Relaxed crystal structures

NaGdPd2F8 (I422), relaxed in r2SCAN:
{"group": "I422", "cell": {"a": 5.535, "c": 10.557}, "sites": [["Na", "2a", 0, 0, 0], ["Gd", "2b", 0, 0, 0.5], ["Pd", "4d", 0, 0.5, 0.25], ["F", "16k", 0.1691, 0.3162, 0.6145]]}

PdGeF8 (Imm2), relaxed in r2SCAN:
{"group": "Imm2", "cell": {"a": 6.576, "b": 6.296, "c": 5.675}, "sites": [["Pd", "2a", 0, 0, 0], ["Ge", "2b", 0, 0.5, 0.278], ["F", "4d", 0, 0.3109, 0.0068], ["F", "4c", 0.2191, 0, 0.746], ["F", "4c", 0.2071, 0, 0.2179], ["F", "4d", 0, 0.288, 0.4643]]}

PdGeF8 (Imm2), relaxed in HSE06:
{"group": "Imm2", "cell": {"a": 6.572, "b": 6.297, "c": 5.875}, "sites": [["Pd", "2a", 0, 0, 0], ["Ge", "2b", 0, 0.5, 0.2753], ["F", "4d", 0, 0.3092, 0.0134], ["F", "4c", 0.2182, 0, 0.7532], ["F", "4c", 0.2039, 0, 0.2096], ["F", "4d", 0, 0.2887, 0.4551]]}

PdGeF6 (R-3), relaxed in HSE06:
{"group": "R-3", "cell": {"a": 5.196, "c": 13.763}, "sites": [["Ge", "3a", 0, 0, 0], ["Pd", "3b", 0, 0, 0.5], ["F", "18f", 0.269, 0.2955, 0.0754]]}

Pd(BF4)F3 (P2/c), relaxed in r2SCAN:
{"group": "P2/c", "cell": {"a": 6.801, "b": 6.581, "c": 7.234, "beta": 128.63}, "sites": [["Pd", "2a", 0, 0, 0], ["B", "2f", 0.5, 0.733, 0.25], ["F", "2e", 0, 0.113, 0.25], ["F", "4g", 0.3312, 0.8838, 0.2538], ["F", "4g", 0.165, 0.236, 1.0133], ["F", "4g", 0.6312, 0.6375, 0.4547]]}
